Relaxed structures from a DFT study of an N vacancy near the interface of SiO2 on GaN(1-100)

They can include metastable forms and reference structures, such as a clean host or a free molecule. Learned potentials proposed many of the starting structures, and made any amorphous part.

A periodic cell (Ga80H4N79O70Si35, charge -3), relaxed in r2SCAN:
268
Lattice="12.7344 0 0 0 10.3688 0 -0.7418 0.9081 25.2844" pbc="T T T"
N 10.873 4.76 0.396
N 10.697 9.903 0.518
Ga 10.858 2.78 0.556
N 4.565 4.854 0.632
Ga 1.367 2.844 0.683
N 7.701 4.636 0.682
N 1.386 4.805 0.668
Ga 7.717 8.04 0.691
Ga 10.914 7.989 0.669
Ga 1.337 8.108 0.678
N 1.347 10.086 0.679
Ga 4.552 2.891 0.821
Ga 4.516 8.078 0.826
N 4.561 10.033 0.848
Ga 7.691 2.717 0.94
N 7.628 10.007 0.858
N 12.464 2.308 1.513
Ga 12.478 5.479 1.512
Ga 9.329 5.391 1.552
Ga 2.952 5.493 1.619
N 9.316 7.33 1.612
Ga 9.293 0.219 1.692
Ga 2.906 0.29 1.74
Ga 12.244 0.337 1.658
N 2.939 2.244 1.68
N 9.363 2.175 1.692
Ga 6.16 5.438 1.669
N 2.898 7.434 1.686
N 6.141 7.381 1.678
N 12.517 7.453 1.654
Ga 6.104 0.276 1.844
N 6.076 2.219 1.832
Ga 12.505 2.826 3.395
N 2.988 4.769 3.431
N 9.357 4.782 3.406
N 12.524 4.791 3.355
Ga 2.932 2.805 3.522
Ga 9.368 2.825 3.504
N 6.162 4.795 3.493
Ga 2.959 8.002 3.534
Ga 6.171 8 3.53
Ga 9.369 7.977 3.461
N 9.307 9.918 3.483
N 2.971 9.955 3.525
Ga 6.137 2.846 3.616
Ga -0.091 8.144 3.564
N 6.141 9.947 3.608
Ga 11.08 0.234 4.08
Ga 10.968 5.431 4.341
Ga 7.775 0.222 4.446
N 1.319 2.101 4.361
N 7.77 2.183 4.436
N 10.956 2.202 4.386
Ga 1.377 5.373 4.365
Ga 4.551 5.421 4.408
Ga 7.782 5.418 4.391
N 4.57 7.365 4.433
N 7.777 7.358 4.414
N 10.982 7.378 4.372
Ga 1.243 10.399 4.394
Ga 4.53 0.23 4.475
N 4.529 2.182 4.461
N 1.442 7.278 4.479
N 10.985 9.972 6.102
Ga 1.364 2.764 6.197
Ga 10.953 2.805 6.212
N 1.379 4.725 6.212
N 4.575 4.77 6.245
N 7.777 4.773 6.231
N 10.95 4.769 6.192
Ga 10.976 8.025 6.201
Ga 4.558 2.819 6.277
Ga 7.78 2.819 6.263
Ga 1.407 7.974 6.29
Ga 4.565 7.992 6.278
Ga 7.778 7.999 6.252
N 1.423 9.921 6.304
N 4.572 9.942 6.29
N 7.776 9.949 6.269
Ga -0.204 5.398 7.141
Ga 2.961 5.393 7.147
Ga 9.38 5.412 7.141
N 9.388 7.365 7.147
Ga -0.204 10.568 7.12
Ga 9.413 10.59 7.093
N 2.964 2.163 7.153
N 6.177 2.178 7.166
N 9.369 2.176 7.172
N 12.521 2.157 7.153
Ga 6.18 5.41 7.152
N -0.195 7.349 7.199
N 2.992 7.341 7.235
N 6.174 7.359 7.175
Ga 2.981 10.581 7.192
Ga 6.176 10.59 7.164
Ga -0.214 2.809 8.966
Ga 2.971 2.811 8.966
Ga 6.18 2.823 8.991
Ga 9.357 2.814 9.004
N -0.21 4.764 8.996
N 2.97 4.764 8.991
N 6.184 4.775 9
N 9.366 4.767 8.994
Ga -0.17 7.994 9.04
Ga 6.161 7.997 9.009
Ga 9.388 8.004 8.972
N -0.201 9.942 8.983
N 2.986 9.942 9.028
N 6.166 9.948 8.995
N 9.377 9.959 8.958
Ga 2.978 7.997 9.074
N 1.378 2.149 9.861
N 4.581 2.163 9.874
N 10.942 2.18 9.943
Ga 1.379 5.434 9.906
Ga 4.571 5.422 9.881
Ga 7.784 5.391 9.929
Ga 10.943 5.393 9.941
N 7.786 7.344 9.872
Ga 1.386 10.553 9.923
Ga 4.575 10.573 9.922
Ga 7.767 10.607 9.858
Ga 10.958 10.59 9.892
N 7.758 2.194 9.957
N 10.963 7.346 9.954
N 4.577 7.37 10.006
N 1.409 7.376 10.082
Ga 1.383 2.852 11.625
Ga 7.788 8.02 11.648
Ga 4.563 2.834 11.659
N 1.368 4.813 11.728
N 4.574 4.79 11.696
N 10.959 9.937 11.725
N 7.739 9.967 11.677
Ga 7.725 2.822 11.806
Ga 10.949 2.833 11.765
N 7.798 4.765 11.808
N 10.915 4.781 11.811
Ga 10.97 7.988 11.763
N 1.396 9.918 11.766
N 4.553 9.947 11.754
Ga 4.585 8.007 11.862
Ga 1.429 7.989 12.002
N 2.957 2.217 12.528
N -0.157 2.128 12.621
N 6.272 7.326 12.647
Ga 9.341 10.572 12.586
N 6.101 2.131 12.741
N 9.348 2.136 12.651
Ga -0.205 5.352 12.749
Ga 2.99 5.416 12.657
Ga 6.16 5.368 12.654
N 9.337 7.412 12.671
Ga -0.193 10.525 12.685
Ga 6.155 10.535 12.672
Ga 2.97 10.599 12.718
Ga 9.355 5.429 12.802
N -0.236 7.306 12.925
N 3.142 7.36 13.172
H 9.378 2.414 13.634
Si 0.041 2.746 14.238
Si 2.893 2.859 14.159
O 2.878 4.446 14.168
O 5.993 4.412 14.206
O 6.131 9.541 14.219
O 9.196 9.773 14.201
H 2.891 10.29 14.202
Si 5.753 2.838 14.325
O -0.198 4.326 14.271
Si 6.405 7.966 14.282
Si 9.244 8.176 14.265
O -0.221 9.609 14.286
Si 12.164 8.064 14.511
O 9.465 5.024 14.599
O 1.51 2.295 14.798
O 4.27 2.358 14.837
Si 3.67 7.474 14.913
O 7.863 7.606 14.929
O 5.256 7.1 15.026
O 10.624 7.747 14.976
O 11.656 1.91 15.065
O 6.66 2.162 15.451
O 3.689 8.917 15.724
O 0.189 7.38 15.768
O 2.894 6.443 15.895
Si 9.365 4.712 16.163
O 7.899 4.16 16.546
Si 11.373 2.293 16.596
O 10.375 3.53 16.616
Si 7.265 2.721 16.826
O 8.261 1.509 17.131
O 0.038 2.727 17.267
O 9.642 5.875 17.252
Si 3.904 9.177 17.315
O 10.787 1.039 17.436
Si 0.114 7.599 17.377
Si 2.806 6.433 17.515
O 0.421 9.178 17.579
O 2.811 10.318 17.698
O 1.257 6.603 17.963
O 3.637 7.732 18.021
O 5.295 9.65 18.029
O 6.292 2.949 18.082
Si 9.359 1.107 18.198
O 3.441 5.118 18.205
O 11.493 7.321 18.195
Si 1.443 10 18.505
Si 10.128 6.564 18.619
Si 0.434 2.518 18.814
O 8.982 10.062 18.801
O 0.804 0.977 19.086
O 1.663 3.462 19.114
O 8.929 7.538 19.093
O 9.403 2.282 19.317
O 4.163 2.829 19.434
Si 3.11 4.041 19.376
Si 5.751 2.572 19.546
Si 5.622 9.862 19.63
O 1.823 9.013 19.7
O 11.953 2.979 19.752
Si 8.542 8.913 19.827
O 6.052 1.03 19.873
O 10.443 5.647 19.94
O 6.928 8.979 20.062
Si 10.595 2.422 20.413
O 4.294 9.588 20.539
O 6.417 3.437 20.744
O 3.094 4.703 20.837
O 10.907 0.912 20.867
O 3.305 7.262 20.946
Si 2.894 8.803 20.875
O 8.163 5.365 21.121
O 5.458 5.82 21.214
O 9.438 9.092 21.172
Si 9.764 5.119 21.331
O 10.093 3.53 21.468
Si 6.698 4.816 21.544
Si 3.865 5.906 21.56
O 12.048 9.015 21.798
Si 10.705 9.94 21.762
O 2.03 9.202 22.165
O 10.337 5.812 22.702
Si 0.553 9.331 22.846
O 3.458 5.81 23.125
O 6.732 4.705 23.153
O 10.422 10.519 23.215
O 0.232 10.903 23.167
O 8.079 11.123 23.707
O 2.523 0.895 23.904
O 8.257 6.651 23.907
O 5.317 11.097 23.865
Si 9.864 6.524 24.112
O 5.612 6.82 24.082
Si 9.613 1.089 24.219
O 0.546 8.472 24.201
Si 0.991 1.315 24.346
O 9.956 2.66 24.308
Si 6.899 5.885 24.253
O 0.726 2.89 24.36
Si 4.029 6.642 24.39
O 10.429 7.988 24.357
Si 6.757 1.202 24.514
Si 3.936 1.319 24.531
O 3.98 2.917 24.542
O 3.481 8.129 24.517
H 7.012 8.744 24.464
O 6.817 2.775 24.652
H 0.681 6.08 24.997

A periodic cell (Ga80H4N79O70Si35, charge -2, net moment 1 μB), relaxed in r2SCAN:
268
Lattice="12.7344 0 0 0 10.3688 0 -0.7418 0.9081 25.2844" pbc="T T T"
N 10.876 4.761 0.41
N 10.704 9.906 0.533
Ga 10.856 2.782 0.562
N 4.563 4.85 0.638
Ga 1.364 2.841 0.689
N 7.702 4.634 0.69
N 1.382 4.803 0.677
Ga 7.717 8.039 0.693
Ga 10.915 7.989 0.673
Ga 1.34 8.106 0.677
N 1.341 10.085 0.69
Ga 4.55 2.888 0.822
Ga 4.517 8.072 0.826
Ga 7.688 2.716 0.942
N 4.56 10.026 0.854
N 7.626 10.005 0.865
N 12.462 2.304 1.524
Ga 12.477 5.482 1.517
Ga 9.328 5.392 1.552
Ga 2.953 5.488 1.62
N 9.318 7.331 1.619
Ga 9.287 0.221 1.691
Ga 2.907 0.285 1.738
Ga 12.245 0.338 1.654
N 2.937 2.238 1.685
N 9.36 2.176 1.699
Ga 6.159 5.436 1.667
N 2.899 7.428 1.692
N 6.142 7.378 1.684
N 12.52 7.458 1.667
Ga 6.101 0.273 1.846
N 6.073 2.216 1.837
Ga 12.5 2.826 3.399
N 2.987 4.76 3.438
N 9.359 4.79 3.413
N 12.526 4.791 3.363
Ga 2.928 2.794 3.523
Ga 9.363 2.834 3.505
N 6.162 4.795 3.497
Ga 2.967 7.997 3.535
Ga 6.173 7.998 3.53
Ga 9.371 7.98 3.463
N 9.297 9.921 3.486
N 2.979 9.951 3.527
Ga 6.134 2.846 3.616
Ga -0.068 8.141 3.569
N 6.14 9.945 3.613
Ga 11.05 0.252 4.081
Ga 10.972 5.438 4.342
Ga 7.768 0.225 4.448
N 1.311 2.084 4.362
N 7.767 2.187 4.44
N 10.948 2.212 4.392
Ga 1.38 5.369 4.368
Ga 4.551 5.417 4.409
Ga 7.781 5.421 4.392
N 4.574 7.361 4.438
N 7.78 7.36 4.419
N 10.994 7.39 4.373
Ga 1.254 10.374 4.389
Ga 4.532 0.229 4.477
N 4.527 2.182 4.467
N 1.454 7.271 4.49
N 10.986 9.979 6.099
Ga 1.361 2.757 6.197
Ga 10.95 2.812 6.215
N 1.379 4.718 6.214
N 4.576 4.77 6.249
N 7.777 4.777 6.234
N 10.951 4.777 6.194
Ga 10.981 8.03 6.203
Ga 4.558 2.819 6.279
Ga 7.779 2.822 6.264
Ga 1.41 7.973 6.294
Ga 4.566 7.991 6.279
Ga 7.779 8.002 6.253
N 1.42 9.92 6.304
N 4.571 9.941 6.293
N 7.775 9.953 6.271
Ga -0.203 5.398 7.141
Ga 2.961 5.391 7.146
Ga 9.38 5.418 7.142
N 9.391 7.37 7.147
Ga -0.204 10.571 7.121
Ga 9.413 10.594 7.092
N 2.962 2.164 7.154
N 6.176 2.18 7.167
N 9.368 2.181 7.174
N 12.517 2.159 7.155
Ga 6.181 5.412 7.152
N 2.993 7.34 7.239
N -0.191 7.351 7.205
N 6.175 7.361 7.177
Ga 2.98 10.581 7.19
Ga 6.175 10.591 7.164
Ga -0.213 2.811 8.968
Ga 2.969 2.812 8.966
Ga 6.18 2.825 8.991
Ga 9.358 2.818 9.006
N -0.209 4.768 8.997
N 2.97 4.766 8.99
N 6.185 4.777 9
N 9.367 4.77 8.993
Ga -0.168 7.997 9.046
Ga 6.162 8 9.008
Ga 9.391 8.007 8.972
N -0.201 9.944 8.983
N 2.985 9.944 9.026
N 6.166 9.95 8.994
N 9.378 9.962 8.957
Ga 2.979 8 9.075
N 1.378 2.153 9.862
N 4.581 2.167 9.872
N 10.943 2.183 9.942
Ga 1.38 5.435 9.907
Ga 4.572 5.423 9.879
Ga 7.786 5.394 9.929
Ga 10.944 5.396 9.943
N 7.788 7.347 9.866
Ga 1.387 10.556 9.924
Ga 4.575 10.576 9.92
Ga 7.768 10.609 9.857
Ga 10.959 10.593 9.894
N 7.758 2.197 9.954
N 10.965 7.349 9.954
N 4.576 7.371 10.002
N 1.412 7.378 10.087
Ga 1.385 2.854 11.628
Ga 7.79 8.023 11.645
Ga 4.564 2.835 11.66
N 1.37 4.816 11.727
N 4.574 4.791 11.691
N 4.552 9.948 11.749
N 10.959 9.939 11.722
N 7.741 9.969 11.672
Ga 7.727 2.823 11.806
Ga 10.951 2.835 11.767
N 7.8 4.766 11.803
N 10.917 4.783 11.808
Ga 10.97 7.991 11.765
N 1.396 9.919 11.763
Ga 4.589 8.011 11.856
Ga 1.425 7.995 12.007
N 2.959 2.217 12.524
N -0.155 2.132 12.617
N 9.349 2.137 12.648
N 6.271 7.326 12.633
Ga 9.341 10.573 12.588
N 6.103 2.133 12.732
Ga 2.993 5.409 12.658
Ga 6.161 5.369 12.652
N 9.336 7.412 12.662
Ga -0.192 10.529 12.685
Ga 6.155 10.537 12.668
Ga 2.97 10.601 12.717
Ga -0.204 5.354 12.75
Ga 9.356 5.429 12.804
N -0.233 7.308 12.92
N 3.127 7.361 13.143
H 9.378 2.414 13.631
Si 0.042 2.746 14.24
Si 2.897 2.856 14.16
O 2.884 4.443 14.166
O 5.995 4.41 14.196
O 6.126 9.538 14.208
O 9.188 9.77 14.196
H 2.888 10.284 14.199
Si 5.759 2.837 14.324
O -0.192 4.327 14.266
Si 6.398 7.964 14.271
Si 9.239 8.174 14.261
O -0.221 9.609 14.278
Si 12.163 8.066 14.512
O 9.471 5.025 14.593
O 1.512 2.292 14.791
O 4.276 2.352 14.829
Si 3.656 7.479 14.901
O 7.854 7.599 14.915
O 5.239 7.092 14.992
O 10.621 7.745 14.963
O 11.655 1.91 15.059
O 6.671 2.161 15.443
O 3.69 8.918 15.708
O 0.183 7.383 15.766
O 2.876 6.449 15.874
Si 9.37 4.712 16.162
O 7.904 4.157 16.534
Si 11.375 2.289 16.596
O 10.384 3.533 16.609
Si 7.27 2.72 16.824
O 8.262 1.505 17.13
O 9.645 5.876 17.248
O 0.045 2.716 17.26
Si 3.902 9.176 17.306
O 10.786 1.037 17.432
Si 0.109 7.601 17.379
Si 2.798 6.43 17.499
O 0.416 9.18 17.576
O 2.805 10.313 17.684
O 1.252 6.601 17.954
O 3.635 7.726 18
O 5.291 9.649 18.02
O 6.294 2.954 18.075
Si 9.359 1.102 18.199
O 3.435 5.112 18.18
O 11.488 7.323 18.195
Si 1.442 9.999 18.502
Si 10.125 6.563 18.622
Si 0.437 2.515 18.812
O 8.987 10.055 18.797
O 0.81 0.976 19.088
O 1.659 3.467 19.114
O 8.924 7.533 19.098
O 9.402 2.275 19.319
O 4.164 2.833 19.423
Si 3.11 4.044 19.364
Si 5.75 2.576 19.539
Si 5.62 9.865 19.622
O 11.949 2.975 19.742
O 1.825 9.007 19.693
Si 8.539 8.911 19.827
O 6.052 1.033 19.862
O 10.444 5.647 19.942
O 6.925 8.983 20.058
Si 10.596 2.419 20.412
O 4.291 9.598 20.533
O 6.414 3.441 20.741
O 3.102 4.714 20.822
O 10.908 0.912 20.876
Si 2.894 8.809 20.873
O 3.312 7.272 20.959
O 8.168 5.363 21.13
O 5.465 5.827 21.222
O 9.432 9.093 21.175
Si 9.768 5.116 21.333
O 10.099 3.528 21.471
Si 6.7 4.816 21.544
Si 3.87 5.909 21.556
O 12.043 9.011 21.806
Si 10.701 9.938 21.765
O 2.026 9.211 22.162
O 10.338 5.807 22.712
Si 0.551 9.33 22.846
O 3.465 5.801 23.125
O 6.735 4.706 23.159
O 10.421 10.512 23.225
O 0.225 10.901 23.177
O 8.083 11.118 23.723
O 2.517 0.89 23.917
O 8.261 6.654 23.928
O 5.316 11.09 23.873
Si 9.869 6.522 24.117
O 5.614 6.821 24.1
Si 9.618 1.088 24.225
O 0.55 8.472 24.206
Si 0.985 1.314 24.35
O 9.96 2.659 24.321
Si 6.901 5.884 24.256
O 0.72 2.887 24.37
Si 4.027 6.636 24.388
O 10.44 7.982 24.372
Si 6.756 1.199 24.518
Si 3.934 1.313 24.533
O 3.979 2.911 24.548
O 3.475 8.121 24.523
H 7.016 8.743 24.467
O 6.816 2.773 24.657
H 0.678 6.075 25.005

A periodic cell (Ga80H4N79O70Si35, charge -1), relaxed in r2SCAN:
268
Lattice="12.7344 0 0 0 10.3688 0 -0.7418 0.9081 25.2844" pbc="T T T"
N 10.905 4.745 0.428
N 1.604 10.07 0.48
Ga 10.944 2.759 0.592
Ga 1.453 2.862 0.625
N 4.591 4.864 0.624
Ga 1.397 8.109 0.628
N 7.727 4.62 0.702
N 1.404 4.822 0.659
Ga 7.767 8.03 0.714
Ga 10.969 7.99 0.716
N 10.963 9.939 0.723
Ga 4.638 2.904 0.795
Ga 4.569 8.091 0.798
N 4.69 10.042 0.777
N 7.758 9.998 0.918
Ga 7.778 2.704 0.955
N 12.566 2.299 1.518
Ga 12.493 5.482 1.514
Ga 0.068 0.347 1.623
Ga 3.049 0.309 1.645
Ga 9.355 5.362 1.567
Ga 2.981 5.519 1.589
N 9.449 2.156 1.728
N 3.019 2.271 1.652
Ga 6.184 5.44 1.658
N 9.356 7.31 1.651
N 6.171 7.383 1.688
N 2.938 7.454 1.661
N 12.563 7.461 1.678
Ga 9.421 0.21 1.758
Ga 6.194 0.27 1.833
N 6.151 2.212 1.83
Ga 12.524 2.825 3.39
N 9.331 4.714 3.426
N 2.958 4.839 3.426
N 12.482 4.79 3.363
N 3.025 9.987 3.45
Ga 9.412 2.752 3.537
Ga 2.975 2.88 3.479
N 6.143 4.797 3.494
Ga 9.315 7.939 3.495
Ga 2.914 8.044 3.492
Ga 6.138 8 3.529
N 9.332 9.892 3.547
Ga 6.165 2.847 3.606
Ga 12.374 8.139 3.571
N 6.155 9.948 3.607
Ga 1.279 0.288 4.065
Ga 1.322 5.457 4.327
Ga 4.542 0.252 4.444
N 11.015 2.046 4.391
N 1.374 2.246 4.358
N 4.543 2.21 4.446
Ga 4.535 5.447 4.396
Ga 7.762 5.394 4.395
Ga 10.913 5.356 4.372
N 7.721 7.338 4.438
N 1.308 7.414 4.394
N 4.514 7.388 4.423
Ga 11.054 10.33 4.396
Ga 7.775 0.208 4.466
N 7.784 2.165 4.456
N 10.847 7.256 4.471
N 1.328 9.994 6.089
Ga 10.943 2.745 6.212
Ga 1.352 2.822 6.192
N 10.919 4.709 6.221
N 1.347 4.789 6.182
N 4.539 4.792 6.238
N 7.74 4.76 6.242
Ga 1.337 8.044 6.218
Ga 4.538 2.837 6.262
Ga 7.757 2.808 6.273
Ga 4.519 8.015 6.259
Ga 7.732 7.983 6.269
Ga 10.91 7.963 6.277
N 7.73 9.934 6.293
N 10.896 9.91 6.313
N 4.525 9.965 6.264
N 2.936 2.19 7.136
Ga 2.924 5.434 7.125
Ga 6.144 5.414 7.15
Ga 12.501 5.398 7.138
Ga 2.895 10.604 7.093
Ga 12.522 10.575 7.12
N -0.211 2.162 7.156
N 6.144 2.182 7.166
N 9.342 2.162 7.189
Ga 9.342 5.377 7.157
N 9.321 7.327 7.194
N 2.919 7.388 7.191
N 6.114 7.363 7.177
N 12.521 7.352 7.207
Ga 6.122 10.592 7.16
Ga 9.327 10.578 7.181
Ga -0.239 2.814 8.968
Ga 2.94 2.825 8.952
Ga 6.146 2.826 8.989
Ga 9.329 2.811 9.019
N -0.237 4.772 8.995
N 2.934 4.785 8.966
N 6.149 4.779 8.998
N 9.333 4.758 9.012
Ga -0.199 7.999 9.047
Ga 2.929 8.019 9.04
Ga 6.117 8.002 9.008
Ga 9.341 7.995 9.002
N -0.215 9.947 8.981
N 9.319 9.948 9.022
N 2.925 9.965 8.955
N 6.119 9.952 8.99
N 1.354 2.166 9.862
N 4.543 2.174 9.865
N 10.921 2.179 9.943
Ga 1.352 5.441 9.903
Ga 4.534 5.429 9.871
Ga 7.748 5.388 9.938
Ga 10.914 5.394 9.948
N 7.733 7.34 9.876
Ga 1.36 10.569 9.92
Ga 4.516 10.582 9.888
Ga 7.708 10.609 9.883
Ga 10.932 10.587 9.897
N 7.72 2.196 9.958
N 10.935 7.348 9.956
N 4.52 7.38 9.983
N 1.383 7.386 10.082
Ga 1.36 2.858 11.633
Ga 4.533 2.834 11.659
N 1.345 4.822 11.72
N 4.542 4.793 11.681
Ga 7.751 8.021 11.651
N 4.506 9.949 11.72
N 10.933 9.94 11.724
N 7.697 9.966 11.686
Ga 7.696 2.821 11.814
Ga 10.925 2.833 11.773
N 7.77 4.763 11.809
N 10.89 4.782 11.809
Ga 4.552 8.014 11.842
Ga 10.941 7.992 11.77
N 1.369 9.923 11.754
Ga 1.392 8.002 12.005
N 2.932 2.217 12.524
N -0.181 2.136 12.62
N 9.322 2.134 12.645
N 6.228 7.323 12.619
Ga 9.308 10.57 12.588
N 6.071 2.129 12.728
Ga 2.965 5.404 12.657
Ga 6.127 5.366 12.655
N 9.305 7.412 12.656
Ga -0.218 10.535 12.687
Ga 6.107 10.535 12.663
Ga 2.94 10.603 12.715
Ga -0.23 5.358 12.75
Ga 9.329 5.43 12.814
N -0.259 7.312 12.912
N 3.085 7.359 13.12
H 9.352 2.404 13.63
Si 0.021 2.752 14.248
Si 2.879 2.852 14.165
O 2.871 4.44 14.163
O 5.972 4.399 14.191
O 6.07 9.531 14.194
O 9.153 9.77 14.193
H 2.867 10.27 14.192
Si 5.741 2.826 14.332
O -0.199 4.335 14.26
Si 6.356 7.959 14.261
Si 9.207 8.174 14.26
O -0.239 9.612 14.272
Si 12.139 8.07 14.514
O 9.473 5.057 14.602
O 1.492 2.29 14.789
O 4.256 2.342 14.828
Si 3.62 7.475 14.897
O 7.815 7.599 14.898
O 5.2 7.072 14.965
O 10.595 7.752 14.952
O 11.634 1.932 15.075
O 6.659 2.146 15.444
O 3.675 8.913 15.696
O 0.163 7.382 15.758
O 2.845 6.441 15.865
Si 9.357 4.736 16.174
O 7.896 4.145 16.498
Si 11.368 2.323 16.617
O 10.389 3.576 16.625
Si 7.271 2.712 16.823
O 8.264 1.503 17.153
O 0.042 2.747 17.273
O 9.583 5.9 17.275
Si 3.902 9.169 17.299
Si 0.102 7.597 17.376
O 10.785 1.07 17.452
Si 2.785 6.419 17.497
O 0.42 9.173 17.569
O 2.811 10.31 17.674
O 1.241 6.593 17.949
O 3.628 7.717 17.981
O 5.299 9.627 18.012
O 6.307 2.969 18.076
Si 9.364 1.118 18.232
O 3.421 5.103 18.181
O 11.479 7.312 18.182
Si 1.445 10 18.492
Si 10.119 6.569 18.642
Si 0.431 2.518 18.824
O 9.032 10.071 18.853
O 0.801 0.973 19.068
O 1.654 3.463 19.143
O 8.961 7.558 19.173
O 9.405 2.287 19.354
O 4.164 2.808 19.387
Si 3.115 4.024 19.363
Si 5.752 2.571 19.531
Si 5.639 9.855 19.614
O 1.832 9.021 19.691
O 6.057 1.028 19.845
O 11.948 2.958 19.767
O 10.45 5.637 19.949
Si 8.57 8.939 19.892
O 6.949 8.998 20.077
Si 10.595 2.429 20.455
O 4.315 9.566 20.524
O 6.405 3.436 20.741
O 3.154 4.662 20.836
O 3.329 7.217 20.85
Si 2.924 8.762 20.835
O 10.879 0.943 20.983
O 8.179 5.356 21.164
O 5.496 5.837 21.221
O 9.432 9.136 21.267
Si 9.783 5.126 21.35
O 10.112 3.543 21.51
Si 3.897 5.897 21.527
Si 6.708 4.804 21.552
O 12.079 9.014 21.774
Si 10.739 9.944 21.837
O 2.086 9.083 22.163
O 10.368 5.826 22.722
Si 0.607 9.31 22.796
O 0.425 10.923 23.029
O 3.488 5.838 23.099
O 6.71 4.685 23.171
O 10.639 10.458 23.358
O 2.756 0.966 23.729
O 8.28 6.619 23.936
O 8.323 11.035 23.88
O 5.537 11.113 23.863
Si 9.886 6.514 24.132
O 5.648 6.829 24.117
Si 1.216 1.34 24.177
O 0.528 8.475 24.172
O 0.902 2.907 24.308
Si 6.915 5.863 24.26
Si 9.853 1.056 24.358
O 10.157 2.63 24.363
Si 4.057 6.652 24.369
O 10.431 7.979 24.412
Si 4.131 1.343 24.46
O 4.184 2.941 24.533
O 3.503 8.135 24.51
H 7.054 8.735 24.49
Si 6.959 1.184 24.563
O 7.062 2.759 24.666
H 0.683 6.114 24.994
